Relaxed surfaces of Co3Ni (P63/mmc)

Miller indices refer to the conventional cell with roughly a = 4.9 Å, c = 4.0 Å. A slab's termination, or an adsorbate's site, needn't be the most stable one. Unless it was free, the lattice is the bulk crystal's, which may come from another functional.

A (0001) slab (12 Co and 4 Ni atoms, net moment 23.6 μB), relaxed in RPBE:
16
Lattice="5.0354 0 0 -2.5177 4.3608 0 0 0 20.1262" pbc="T T F"
Ni 2.518 1.454 7.012
Co 0 1.446 7.068
Co -1.266 3.638 7.068
Co 1.266 3.638 7.068
Co 1.246 0.719 9.023
Co 3.79 0.719 9.023
Co 2.518 2.922 9.023
Ni 0 2.907 9.062
Co 0 1.438 11.104
Ni 2.518 1.454 11.064
Co -1.272 3.642 11.104
Co 1.272 3.642 11.104
Co 1.252 0.723 13.059
Co 3.783 0.723 13.059
Ni 0 2.907 13.115
Co 2.518 2.915 13.059

A (0001) slab with H added as an adsorbate (12 Co, 1 H and 4 Ni atoms, net moment 24.3 μB), relaxed in RPBE with the first 8 atoms held:
17
Lattice="5.0354 0 0 -2.5177 4.3608 0 0 0 20.1262" pbc="T T F"
Co 0 1.446 5.818
Ni 2.518 1.454 5.762
Co -1.266 3.638 5.818
Co 1.266 3.638 5.818
Co 1.246 0.719 7.773
Co 3.79 0.719 7.773
Ni 0 2.907 7.812
Co 2.518 2.922 7.773
Ni 2.518 1.444 9.817
Co 0 1.433 9.865
Co -1.275 3.631 9.853
Co 1.275 3.631 9.853
Co 1.237 0.714 11.835
Co 3.798 0.714 11.835
Co 2.518 2.907 11.806
Ni 0 2.889 11.896
H 0 4.342 12.793

A (0001) slab with H added as an adsorbate (12 Co, 1 H and 4 Ni atoms, net moment 24.3 μB), relaxed in RPBE with the first 8 atoms held:
17
Lattice="5.0354 0 0 -2.5177 4.3608 0 0 0 20.1262" pbc="T T F"
Co 0 1.446 5.818
Ni 2.518 1.454 5.762
Co -1.266 3.638 5.818
Co 1.266 3.638 5.818
Co 1.246 0.719 7.773
Co 3.79 0.719 7.773
Ni 0 2.907 7.812
Co 2.518 2.922 7.773
Ni 2.518 1.454 9.838
Co 0 1.437 9.857
Co -1.273 3.642 9.857
Co 1.273 3.642 9.857
Co 1.249 0.721 11.836
Co 3.786 0.721 11.836
Ni 0 2.907 11.844
Co 2.518 2.918 11.836
H 0 0 12.834

A (0001) slab with H added as an adsorbate (12 Co, 1 H and 4 Ni atoms, net moment 24.3 μB), relaxed in RPBE with the first 8 atoms held:
17
Lattice="5.0354 0 0 -2.5177 4.3608 0 0 0 20.1262" pbc="T T F"
Co 0 1.446 5.818
Ni 2.518 1.454 5.762
Co -1.266 3.638 5.818
Co 1.266 3.638 5.818
Co 1.246 0.719 7.773
Co 3.79 0.719 7.773
Ni 0 2.907 7.812
Co 2.518 2.922 7.773
Ni 2.518 1.454 9.804
Co 0 1.437 9.858
Co -1.273 3.642 9.858
Co 1.273 3.642 9.858
Co 1.234 0.712 11.837
Co 3.802 0.712 11.837
Co 2.518 2.936 11.837
Ni 0 2.907 11.857
H 2.518 1.454 12.79

A (0001) slab with CH3 added as an adsorbate (1 C, 54 Co, 3 H and 18 Ni atoms, net moment 111.2 μB), relaxed in r2SCAN with the first 36 atoms held:
76
Lattice="0 8.5707 0 -7.4225 4.2854 0 0 0 24.0184" pbc="T T F"
Ni -4.948 2.857 5.735
Ni 0 2.857 5.735
Ni -2.474 7.142 5.735
Co -1.239 0.715 5.823
Co -2.474 2.855 5.823
Co -6.184 5.001 5.823
Co -3.713 5.001 5.823
Co -1.235 5.001 5.823
Co -4.948 7.14 5.823
Co 0 7.14 5.823
Co -6.187 9.286 5.823
Co -3.71 9.286 5.823
Co 0 1.42 7.74
Co -6.193 3.575 7.74
Co -3.704 3.575 7.74
Co -1.245 3.575 7.74
Co -2.474 5.705 7.74
Co -6.178 7.861 7.74
Co -3.719 7.861 7.74
Co -1.23 7.861 7.74
Co -4.948 9.99 7.74
Ni -2.474 1.428 7.771
Ni -4.948 5.714 7.771
Ni 0 5.714 7.771
Ni -4.948 2.857 9.748
Ni 0 2.857 9.748
Ni -2.474 7.142 9.748
Co -1.227 0.708 9.764
Co -2.474 2.868 9.764
Co -6.195 4.994 9.764
Co -3.701 4.994 9.764
Co -1.247 4.994 9.764
Co -4.948 7.154 9.764
Co 0 7.154 9.764
Co -6.175 9.279 9.764
Co -3.721 9.279 9.764
Co -0.001 1.415 11.756
Co -6.199 3.579 11.751
Co -3.698 3.579 11.751
Co -1.245 3.573 11.753
Ni -4.948 5.714 11.77
Co -2.473 5.7 11.756
Co -6.172 7.86 11.757
Co -3.724 7.86 11.757
Co -1.229 7.858 11.753
Ni -7.419 9.998 11.769
Co -4.948 9.986 11.754
Ni -2.477 9.998 11.769
Ni -4.948 11.424 13.733
Co -1.229 0.709 13.77
Co -2.473 2.865 13.772
Co -6.181 4.996 13.784
Co -3.716 4.996 13.784
Co -1.245 4.995 13.77
Ni -7.412 7.147 13.759
Ni -2.485 7.147 13.759
Co -4.948 7.151 13.782
Co -0.001 7.15 13.772
Co -6.176 9.273 13.788
Co -3.72 9.273 13.788
Co -0.024 1.404 15.678
Co -6.185 3.572 15.685
Co -3.712 3.572 15.685
Co -1.235 3.561 15.687
Co -2.45 5.689 15.678
Co -1.24 7.846 15.687
Co -4.948 10.033 15.679
Co -6.187 7.854 15.753
Co -3.71 7.854 15.753
Ni -7.421 9.995 15.768
Ni -2.476 9.995 15.768
Ni -4.948 5.726 15.861
C -4.948 7.165 17.391
H -4.948 6.147 17.836
H -5.832 7.676 17.818
H -4.065 7.676 17.818

A (0001) slab with CH3 added as an adsorbate (1 C, 54 Co, 3 H and 18 Ni atoms, net moment 111.2 μB), relaxed in r2SCAN with the first 36 atoms held:
76
Lattice="0 8.5707 0 -7.4225 4.2854 0 0 0 24.0184" pbc="T T F"
Ni -4.948 2.857 5.735
Ni 0 2.857 5.735
Ni -2.474 7.142 5.735
Co -1.239 0.715 5.823
Co -2.474 2.855 5.823
Co -6.184 5.001 5.823
Co -3.713 5.001 5.823
Co -1.235 5.001 5.823
Co -4.948 7.14 5.823
Co 0 7.14 5.823
Co -6.187 9.286 5.823
Co -3.71 9.286 5.823
Co 0 1.42 7.74
Co -6.193 3.575 7.74
Co -3.704 3.575 7.74
Co -1.245 3.575 7.74
Co -2.474 5.705 7.74
Co -6.178 7.861 7.74
Co -3.719 7.861 7.74
Co -1.23 7.861 7.74
Co -4.948 9.99 7.74
Ni -2.474 1.428 7.771
Ni -4.948 5.714 7.771
Ni 0 5.714 7.771
Ni -4.948 2.857 9.748
Ni 0 2.857 9.748
Ni -2.474 7.142 9.748
Co -1.227 0.708 9.764
Co -2.474 2.868 9.764
Co -6.195 4.994 9.764
Co -3.701 4.994 9.764
Co -1.247 4.994 9.764
Co -4.948 7.154 9.764
Co 0 7.154 9.764
Co -6.175 9.279 9.764
Co -3.721 9.279 9.764
Co -3.696 3.579 11.749
Co -2.473 5.698 11.749
Co 0 1.419 11.765
Co -6.196 3.581 11.751
Co -1.243 3.575 11.753
Ni -4.949 5.714 11.777
Co -6.177 7.862 11.765
Co -3.725 7.862 11.751
Co -1.228 7.865 11.751
Ni -7.42 10.002 11.768
Co -4.951 9.988 11.751
Ni -2.475 9.996 11.768
Ni -4.947 2.856 13.733
Ni -2.471 7.143 13.733
Co -1.218 0.712 13.786
Co -2.474 2.866 13.767
Co -6.193 4.996 13.792
Co -3.717 5.004 13.791
Co -1.244 4.996 13.767
Ni -7.416 7.139 13.777
Co -4.948 7.152 13.792
Co -6.173 9.27 13.786
Co -3.715 9.282 13.77
Co -7.421 11.434 13.77
Co -3.718 3.573 15.683
Co -1.276 3.595 15.677
Co -2.478 5.72 15.683
Co -3.676 7.873 15.678
Co -1.23 7.857 15.685
Co -4.945 9.995 15.685
Co -6.181 12.105 15.678
Ni -2.471 1.437 15.767
Co -7.418 5.72 15.764
Ni -0.005 5.708 15.767
Co -6.188 7.851 15.763
Ni -4.949 5.715 15.858
C -6.195 6.434 17.392
H -7.078 5.925 17.824
H -5.314 5.926 17.835
H -6.195 7.455 17.822
